Relaxed structures: amorphous Zr62Al20Ge18 oxide

A learned potential made each cell by melting and quenching, and DFT then relaxed it at 0 K.

A cell of the glass, with its volume free (Al6Ge6O63Zr21), relaxed in r2SCAN+rVV10:
96
Lattice="10.4667 0 0 0 10.4667 0 0 0 10.4667" pbc="T T T"
Zr 6.592 8.641 0.302
Zr 10.057 2.197 0.549
O 5.725 3.039 0.539
O 9.152 5.265 0.49
O 0.897 8.386 0.612
Ge 3.994 3.423 0.767
Zr 7.112 4.952 0.767
O 5.001 0.116 1.024
O 5.079 5.538 0.965
Zr 6.902 1.335 1.087
Zr 9.526 7.222 1.054
O 0.007 0.211 1.16
O 7.415 6.923 1.319
O 5.032 8.131 1.535
Ge 2.192 7.497 1.629
O 0.91 3.157 1.681
O 0.835 6.289 1.817
O 7.234 9.823 2.029
O 8.702 1.58 2.108
O 7.506 3.803 2.371
O 3.675 3.515 2.497
Ge 4.896 6.617 2.502
O 2.773 8.918 2.519
O 3.15 6.27 2.634
Zr 1.566 4.606 2.79
O 5.87 1.442 2.945
O 9.45 8.123 2.937
Zr 5.04 9.814 2.998
Zr 9.134 10.277 3.036
O 5.686 5.323 3.482
Zr 5.489 3.206 3.636
Al 8.507 4.125 3.795
O 10.197 4.582 3.786
O 5.311 7.802 3.871
O 3.557 0.272 4.038
O 0.415 10.359 4.067
O 1.229 7.353 4.442
Zr 2.034 9.311 4.398
O 8.129 5.702 4.594
O 7.369 3.166 4.819
O 2.058 4.482 4.764
O 8.464 0.117 4.91
Zr 9.608 7.172 4.908
O 9.976 2.286 5.051
Zr 6.3 6.512 5.154
O 7.664 8.038 5.234
O 5.662 10.182 5.232
O 4.642 2.688 5.383
O 4.191 5.632 5.717
O 3.319 8.208 5.691
Al 7.248 9.67 5.793
Zr 0.453 3.796 5.888
Zr 2.267 6.307 5.909
Zr 4.048 0.759 6.025
O 2.087 0.119 6.092
Zr 10.454 0.65 6.128
O 0.213 5.89 6.331
O 10.083 8.702 6.252
Ge 7.502 3.379 6.567
O 6.443 4.826 6.678
Zr 4.321 4.074 6.992
O 5.668 7.392 6.983
O 1.035 2.277 7.094
O 9.068 3.94 7.089
Ge 4.153 8.223 7.248
O 6.857 2.025 7.427
O 2.353 4.501 7.367
O 7.436 9.64 7.545
O 4.382 9.89 7.732
O 9.404 0.478 7.86
O 3.809 2.064 7.863
O 8.174 6.822 7.873
O 2.789 7.286 7.956
Zr 9.21 8.642 8.102
Al 6.448 6.197 8.226
Al 7.747 0.857 8.47
O 4.872 5.228 8.535
Zr 9.361 5.209 8.799
O 0.701 9.215 8.768
Zr 1.937 2.949 8.855
O 7.338 4.898 9.226
O 0.073 6.795 9.176
Al 1.602 7.712 9.3
O 0.181 3.731 9.421
O 5.642 7.328 9.522
Zr 4.299 0.517 9.595
O 6.513 0.177 9.691
O 0.919 1.334 9.669
Al 4.183 6.048 9.934
O 8.243 1.932 9.992
O 2.81 9.811 10.032
O 3.068 4.5 10.183
O 8.615 8.603 10.189
Ge 1.066 10.12 10.301
O 3.242 2.028 10.433
O 2.869 7.11 10.464

A cell of the glass, with its volume free (Al8Ge6O66Zr21), relaxed in r2SCAN+rVV10:
101
Lattice="10.688 0 0 0 10.688 0 0 0 10.688" pbc="T T T"
Zr 0.771 3.604 0.048
Zr 4.766 7.648 0.063
Al 6.12 5.034 0.576
Zr 7.304 10.491 0.606
Ge 1.948 0.868 0.687
O 4.582 4.017 0.853
Al 0.885 6.449 0.855
O 0.402 1.703 1.026
O 5.545 1.357 1.092
O 9.696 10.082 1.354
O 0.079 4.943 1.517
O 8.478 7.391 1.509
O 3.676 8.579 1.523
O 8.131 1.456 1.574
O 2.534 6.26 1.606
O 5.361 6.316 1.767
O 7.118 4.43 1.968
O 0.693 7.905 1.996
O 2.832 0.445 2.099
Al 9.824 1.144 2.136
O 6.42 9.609 2.081
Ge 9.735 8.502 2.162
Zr 3.742 4.85 2.477
Zr 6.53 2.519 2.561
Zr 4.564 10.166 2.631
O 9.896 2.793 3.022
O 2.156 3.676 2.957
Zr 7.18 6.521 2.968
Zr 2.464 7.796 3.164
Zr 10.501 4.626 3.536
O 5.081 3.715 3.639
O 10.211 0.528 3.779
O 5.306 1.009 3.787
O 8.826 5.684 3.818
O 9.234 8.363 3.803
O 1.112 6.245 3.982
O 6.381 7.907 4.093
O 3.941 8.958 4.123
O 7.629 1.839 4.243
O 3.673 6.276 4.162
Al 2.216 2.958 4.534
O 1.099 8.83 4.526
Al 9.354 2.026 4.563
O 6.303 5.54 4.966
O 2.295 1.341 5.108
Ge 10.251 7.95 5.24
O 9.189 3.656 5.341
O 0.912 3.945 5.313
Al 5.066 4.227 5.425
Zr 0.747 10.666 5.399
Zr 6.234 1.016 5.515
Zr 5.121 7.476 5.518
O 3.325 3.764 5.624
Zr 2.183 5.774 5.699
Zr 8.176 5.309 5.919
O 8.584 7.272 5.906
O 10.129 1.425 6.085
O 5.516 2.66 6.246
O 0.432 6.813 6.331
O 3.054 7.718 6.339
O 9.873 9.39 6.268
O 4.765 0.055 6.523
O 4.475 5.627 6.669
O 6.317 8.349 7.035
Al 8.237 8.638 7.004
O 7.528 10.503 7.034
Zr 3.373 1.753 7.102
Zr 10.547 3.104 7.14
O 2.087 10.415 7.064
O 9.692 4.977 7.449
O 7.048 5.036 7.528
O 8.35 2.544 7.646
Ge 2.535 8.817 7.619
O 1.628 2.404 7.681
O 1.982 5.386 7.715
Ge 8.265 0.929 8.244
Ge 3.69 5.189 8.233
Zr 5.511 9.981 8.325
O 9.106 7.879 8.401
O 4.049 3.49 8.463
Zr 0.057 6.424 8.531
O 1.124 8.265 8.496
O 3.901 8.769 8.723
O 9.767 0.391 8.847
O 4.245 0.945 8.843
Zr 8.1 4.233 8.941
O 10.172 3.263 9.335
O 6.877 0.819 9.356
O 4.08 6.122 9.623
Zr 10.465 9.42 9.731
O 9.067 5.694 9.828
O 1.231 5.451 10.047
O 6.52 3.674 10.08
Zr 4.788 2.439 10.159
O 8.326 9.126 10.233
Al 8.373 7.298 10.276
O 5.731 9.337 10.262
O 1.505 10.245 10.344
O 6.667 6.581 10.382
O 10.479 7.506 10.497
O 2.613 2.379 10.651

A cell of the glass, with its volume free (Al6Ge6O63Zr21), relaxed in r2SCAN+rVV10:
96
Lattice="10.4193 0 0 0 10.4193 0 0 0 10.4193" pbc="T T T"
O 10.063 2.787 0.033
Zr 0.623 4.861 0.221
Zr 8.619 8.211 0.216
O 5.241 4.392 0.28
O 2.506 5.812 0.37
O 7.7 9.949 0.549
O 3.884 2.127 0.558
Zr 7.07 5.283 0.586
O 4.512 9.852 0.64
O 6.386 1.66 0.845
O 2.094 8.829 0.805
O 1.839 3.501 1.129
Zr 3.861 7.862 1.218
O 1.512 0.683 1.636
Zr 3.699 4.055 1.612
O 9.754 8.878 1.784
Zr 6.057 10.348 1.924
O 10.161 4.626 2.043
Zr 0.489 2.35 2.061
O 4.528 5.978 2.132
O 8.931 1.696 2.152
O 5.643 8.279 2.153
O 7.89 7.038 2.279
O 6.931 4.568 2.474
Zr 1.258 9.2 2.652
O 3.034 8.087 3.144
O 4.073 3.093 3.269
Ge 8.912 8.13 3.293
O 6.731 1.468 3.439
Al 0.246 5.569 3.44
Zr 5.876 6.653 3.389
O 0.166 7.356 3.444
O 4.604 0.038 3.493
O 1.974 5.193 3.546
O 7.689 9.591 3.503
Ge 8.475 0.816 3.687
O 10.102 0.003 3.969
O 0.881 2.544 3.972
Zr 7.778 3.798 4.103
O 2.139 10.025 4.342
Al 3.791 9.142 4.401
Zr 4.814 1.778 4.495
O 9.408 5.08 4.559
O 5.423 8.192 4.749
O 6.984 5.639 4.817
O 4.481 5.536 4.96
O 8.486 7.803 5.046
O 8.625 2.008 5.06
Ge 2.75 5.491 5.061
Zr 1.049 1.077 5.237
O 6.156 3.182 5.246
O 3.17 1.703 5.789
Al 8.521 6.132 5.799
O 1.825 6.803 5.867
Zr 6.855 8.892 5.996
O 5.784 0.443 6.247
O 3.634 9.222 6.224
O 2.202 4.399 6.397
O 7.878 4.349 6.569
Zr 5.843 4.973 6.561
O 8.289 10.297 6.777
Zr 7.261 1.961 6.901
O 7.058 7.021 6.909
O 0.592 9.659 6.85
O 0.838 2.034 7.014
O 9.76 6.002 7.097
Al 1.023 5.506 7.243
Zr 2.123 8.398 7.235
Zr 2.774 2.597 7.604
O 5.632 3.208 7.6
O 4.523 6.272 7.59
Al 4.534 10.115 7.584
O 5.813 8.87 7.923
Ge 9.576 9.832 7.875
O 8.91 2.631 8.065
Zr 8.705 4.63 8.417
O 1.903 6.601 8.398
O 4.174 1.217 8.484
O 0.506 4.275 8.585
Ge 5.968 7.159 8.569
Al 0.152 2.229 8.724
O 6.716 5.434 8.692
O 3.049 9.434 8.653
O 6.899 1.286 8.797
O 9.337 8.371 8.776
O 3.423 4.093 8.861
Ge 3.402 5.841 9.109
O 9.821 0.562 9.174
O 1.804 1.764 9.223
Zr 5.405 2.575 9.673
O 4.499 7.077 9.801
O 7.614 3.588 10.089
O 9.166 5.841 10.209
O 6.886 7.334 10.181
Zr 2.834 0.402 10.37
Zr 8.243 1.562 10.382

A cell of the glass, with its volume free (Al8Ge6O66Zr21), relaxed in r2SCAN+rVV10:
101
Lattice="10.7328 0 0 0 10.7328 0 0 0 10.7328" pbc="T T T"
O 7.844 8.09 0.167
O 9.597 10.699 0.159
O 9.423 5.656 0.359
O 1.455 6.582 0.357
O 1.367 9.535 0.426
Ge 5.143 10.626 0.491
Al 5.314 6.729 0.624
Ge 10.533 6.992 0.59
O 5.168 1.642 0.802
O 8.085 2.067 0.775
O 4.48 5.194 0.782
O 2.169 3.848 0.922
O 3.762 7.67 0.951
O 1.115 1.396 1.195
O 10.292 3.233 1.321
O 3.477 10.203 1.301
Zr 8.369 4.13 1.414
Zr 2.648 5.746 1.668
O 6.368 3.568 1.918
Zr 7.787 8.878 1.941
Zr 9.756 1.238 2.01
O 9.969 7.755 2.049
O 6.107 7.249 2.093
O 5.821 9.92 2.053
Al 1.875 10.719 2.067
Zr 6.61 1.647 2.524
O 8.144 0.089 2.592
Zr 1.441 3.058 2.681
O 0.819 5.437 2.918
Zr 4.144 8.609 2.868
O 0.167 10.41 2.901
O 8.289 5.345 3
O 2.556 1.372 3.277
O 8.356 2.576 3.282
O 3.079 6.877 3.351
O 2.457 9.609 3.548
O 2.876 4.249 3.64
O 0.003 2.192 3.749
O 8.168 7.984 3.665
Zr 9.764 6.498 3.827
Zr 6.662 6.34 3.947
O 5.41 1.89 4.057
O 5.302 7.831 4.449
O 0.617 7.608 4.564
Al 2.989 0.401 4.718
O 5.533 4.959 4.706
Zr 0.396 9.586 4.706
Zr 1.894 5.938 4.888
Zr 4.262 3.476 4.953
O 4.431 10.113 5.118
Zr 9.304 2.447 5.168
O 10.64 5.074 5.225
O 8.092 6.398 5.473
O 7.641 1.172 5.674
O 10.001 0.532 5.783
O 3.568 1.69 5.864
Al 4.564 8.512 5.87
O 1.727 10.567 5.877
O 9.495 8.911 5.996
Zr 5.574 0.901 6.08
O 2.982 7.671 6.054
O 7.013 9.385 6.157
O 2.959 4.5 6.283
Al 8.079 7.883 6.363
Ge 8.494 10.438 6.375
O 0.233 2.726 6.557
O 5.684 2.968 6.574
O 8.491 3.672 6.632
O 1.061 6.38 7.043
Zr 10.57 4.662 7.305
Zr 0.982 1.049 7.428
O 5.166 8.047 7.422
Ge 6.954 3.739 7.498
Ge 2.37 7.323 7.71
O 5.415 0.139 7.82
O 6.486 5.37 7.909
Al 3.028 4.364 8.089
O 7.791 7.861 8.085
O 8.184 10.648 8.124
Al 5.228 6.513 8.241
O 3.53 6.08 8.346
O 9.277 5.472 8.444
O 0.136 10.279 8.415
O 1.376 4.222 8.714
Zr 6.397 9.376 8.665
O 2.312 8.495 8.939
O 1.992 1.58 9.023
O 7.009 2.795 9.019
O 4.235 3.648 9.119
O 10.046 2.285 9.194
Zr 8.031 6.485 9.61
Zr 8.344 1.285 9.653
O 5.826 7.136 9.749
O 10.195 7.958 9.86
O 4.566 9.552 9.933
Ge 0.005 9.637 10.021
Zr 0.996 2.804 10.246
O 6.783 10.638 10.331
Zr 5.471 3.551 10.644
Al 2.978 8.934 10.555
O 7.047 4.941 10.667

A cell of the glass, with its volume free (Al6Ge7O67Zr22), relaxed in r2SCAN+rVV10:
102
Lattice="10.8872 0 0 0 10.8872 0 0 0 10.8872" pbc="T T T"
O 3.258 0.963 0.079
Zr 9.971 7.798 0.286
O 7.02 4.371 0.438
O 3.649 6.503 0.516
Zr 4.892 1.896 0.628
O 6.994 1.84 0.716
O 9.55 3.367 0.732
O 0.958 0.548 0.922
O 1.355 3.694 1.003
Ge 0.812 5.36 1.007
O 2.655 9.31 0.976
Zr 5.512 5.689 1.141
O 4.348 3.77 1.286
Ge 7.968 3.146 1.364
O 10.251 6.072 1.712
O 5.136 8.37 1.651
O 7.083 9.825 1.686
O 9.524 8.532 2.123
Zr 2.597 0.187 2.178
O 4.796 0.453 2.161
Al 2.792 3.944 2.236
O 1.953 5.747 2.303
O 6.997 6.084 2.388
Zr 3.171 7.594 2.357
O 2.638 2.164 2.64
Ge 5.504 9.787 2.746
O 8.996 0.904 2.827
O 4.442 5.941 2.865
O 8.079 3.457 3.086
O 1.352 8.337 3.117
Zr 8.529 9.956 3.164
Zr 10.588 7.009 3.59
O 3.833 9.442 3.598
O 1.501 0.219 3.895
O 2.798 4.127 4.062
Zr 7.453 5.31 4.082
O 10.83 2.682 4.193
O 5.647 4.01 4.2
O 6.606 9.807 4.165
Al 1.124 9.501 4.416
Zr 9.003 2.062 4.522
O 8.854 6.615 4.451
Zr 1.837 2.35 4.603
O 3.321 7.215 4.576
O 10.317 9.013 4.609
Zr 4.146 5.442 4.772
O 0.606 6.167 5.047
O 6.833 1.576 5.117
O 4.038 1.913 5.22
O 6.021 6.406 5.21
O 8.797 0.02 5.301
Ge 5.583 2.761 5.413
Al 3.7 8.732 5.375
O 8.109 3.815 5.612
O 1.992 9.086 5.924
Al 9.467 9.436 6.073
O 4.672 10.102 6.088
O 1.766 1.087 6.349
O 7.912 8.71 6.261
Zr 6.795 10.682 6.285
O 1.466 3.797 6.377
Al 0.673 5.386 6.586
O 5.06 3.938 6.739
O 9.873 2.236 6.816
Zr 6.521 7.409 6.847
Zr 3.684 0.854 6.943
O 4.3 7.794 6.963
Ge 8.942 3.727 7.159
O 5.777 1.242 7.448
O 10.016 5.049 7.368
Al 1.224 8.296 7.366
O 10.534 9.197 7.437
O 1.488 6.57 7.611
Zr 0.879 2.398 7.728
O 8.122 0.108 7.933
O 7.149 5.966 7.894
O 6.209 9.184 8.046
O 3.095 2.444 8.182
Ge 4.449 9.079 8.25
Ge 4.394 3.607 8.388
O 7.976 3.418 8.617
O 3.584 10.575 8.611
O 2.166 8.631 8.819
O 3.873 5.159 8.934
O 0.644 0.652 9.098
Zr 9.698 10.329 9.173
Zr 7.12 1.412 9.261
O 0.486 3.321 9.395
O 5.421 2.804 9.593
Zr 2.867 6.778 9.581
Zr 7.795 5.373 9.672
O 4.489 8.243 9.785
O 9.381 6.325 9.995
O 9.124 1.107 10.116
O 6.009 0.007 10.18
O 8.447 8.992 10.235
Zr 2.037 10.301 10.192
O 0.148 9.254 10.326
O 1.061 6.574 10.63
O 6.574 6.817 10.564
Zr 6.396 8.944 10.771
Zr 0.024 2.111 10.877

A cell of the glass, with its volume free (Al8Ge6O68Zr22), relaxed in r2SCAN+rVV10:
104
Lattice="10.8669 0 0 0 10.8669 0 0 0 10.8669" pbc="T T T"
O 7.262 5.666 0.016
Zr 0.291 7.313 0.09
O 0.146 9.55 0.056
O 5.449 8.375 0.183
O 1.333 3.655 0.335
O 1.663 0.922 0.596
O 1.92 6.265 0.674
O 8.564 9.658 0.687
O 10.26 5.659 0.761
O 2.859 9.04 0.787
O 4.83 0.345 0.876
O 6.9 2.187 0.863
Al 8.643 5.151 1.098
O 9.238 1.383 1.182
Zr 5.94 6.627 1.326
Zr 10.564 0.042 1.585
O 3.66 2.783 1.597
O 4.122 5.667 1.674
Zr 4.353 9.625 2.018
O 8.08 6.82 2.095
Ge 2.473 1.589 2.312
O 0.439 7.648 2.284
Zr 7.947 8.954 2.443
O 8.643 4.029 2.522
O 6.01 8.304 2.513
Zr 7.464 1.762 2.709
Zr 2.197 6.444 2.736
O 2.842 10.806 2.827
O 0.734 1.291 2.937
O 6.172 5.44 3.072
O 9.856 9.759 3.09
Zr 4.633 4.094 3.184
O 3.48 7.844 3.278
O 7.156 10.715 3.296
O 5.912 2.564 3.48
O 2.666 4.653 3.594
Ge 9.504 3.721 4.026
O 9.051 1.963 4.091
O 2.858 2.105 4.067
Zr 10.707 8.122 4.148
O 4.72 9.855 4.192
Zr 7.653 6.236 4.318
O 9.709 6.344 4.534
O 7.934 8.347 4.507
O 0.229 4.017 4.608
O 1.316 6.714 4.621
O 1.458 9.254 4.606
Zr 1.644 0.409 4.791
O 8.203 4.298 5.096
O 4.527 4.365 5.211
Zr 3.437 8.57 5.185
Zr 6.43 9.881 5.249
Zr 2.549 3.566 5.505
Al 9.159 1.076 5.581
O 10.689 0.31 5.708
Al 0.149 5.62 5.696
O 6.522 6.163 5.925
O 7.944 0.065 6.242
O 5.409 8.439 6.191
O 2.967 10.353 6.193
O 1.72 1.783 6.447
O 5.524 0.335 6.618
Al 5.351 3.769 6.644
O 1.645 4.936 6.6
O 3.546 7.006 6.714
O 6.865 2.929 6.806
O 3.969 2.728 6.933
Al 8.444 3.928 6.898
O 9.898 4.902 6.911
O 9.3 2.237 6.952
O 0.067 7.073 6.99
Ge 5.345 6.782 7.086
Zr 3.749 0.81 7.526
Zr 0.136 1.196 7.713
Zr 7.03 1.155 7.922
O 5.438 4.997 7.924
Zr 1.881 6.5 7.934
Al 9.736 6.197 8.183
O 8.068 5.125 8.343
O 10.512 10.299 8.37
O 5.8 7.325 8.685
O 1.987 0.727 8.896
O 3.975 9.672 8.905
O 7 9.778 8.885
O 5.248 1.113 8.976
O 0.221 2.649 9.246
O 3.098 5.584 9.157
O 0.246 5.613 9.255
O 1.554 7.998 9.348
O 8.549 0.902 9.389
O 6.983 2.897 9.399
Ge 6.626 4.7 9.388
O 9.449 7.617 9.386
Ge 5.519 8.92 9.373
Zr 9.029 9.605 9.563
O 3.302 2.766 9.817
Zr 2.156 9.757 10.036
Ge 1.692 2.162 10.152
Al 10.724 4.287 10.396
Al 8.329 2.188 10.613
O 5.222 4.31 10.594
Zr 5.114 2.073 10.737
O 9.097 3.748 10.757
Zr 3.17 4.728 10.857
